Relaxed crystal structures

Cu3TiS4 (P-43m), relaxed in r2SCAN:
{"group": "P-43m", "cell": {"a": 5.444}, "sites": [["Cu", "3c", 0, 0.5, 0.5], ["Ti", "1b", 0.5, 0.5, 0.5], ["S", "4e", 0.2596, 0.2596, 0.2596]]}

RbCu4S3 (P4/mmm), relaxed in r2SCAN:
{"group": "P4/mmm", "cell": {"a": 3.892, "c": 9.483}, "sites": [["Rb", "1a", 0, 0, 0], ["Cu", "4i", 0, 0.5, 0.3454], ["S", "1b", 0, 0, 0.5], ["S", "2h", 0.5, 0.5, 0.2169]]}

Cu3Sn3S8 (R-3m), relaxed in r2SCAN:
{"group": "R-3m", "cell": {"a": 7.354, "c": 17.724}, "sites": [["Cu", "3a", 0, 0, 0], ["Cu", "6c", 0, 0, 0.3881], ["Sn", "9d", 0.5, 0, 0.5], ["S", "6c", 0, 0, 0.2516], ["S", "18h", 0.1583, 0.8417, 0.0821]]}

PbCu3S4 (I-42m), relaxed in r2SCAN:
{"group": "I-42m", "cell": {"a": 5.416, "c": 10.851}, "sites": [["Pb", "2a", 0, 0, 0], ["Cu", "2b", 0, 0, 0.5], ["Cu", "4d", 0, 0.5, 0.25], ["S", "8i", 0.2245, 0.2245, 0.3631]]}

PbCu3S4 (P3m1), relaxed in r2SCAN:
{"group": "P3m1", "cell": {"a": 3.803, "c": 12.508}, "sites": [["Pb", "1a", 0, 0, 0], ["Cu", "1b", "1/3", "2/3", 0.3081], ["Cu", "1b", "1/3", "2/3", 0.5889], ["Cu", "1c", "2/3", "1/3", 0.7694], ["S", "1a", 0, 0, 0.3617], ["S", "1a", 0, 0, 0.5306], ["S", "1b", "1/3", "2/3", 0.1263], ["S", "1b", "1/3", "2/3", 0.7733]]}
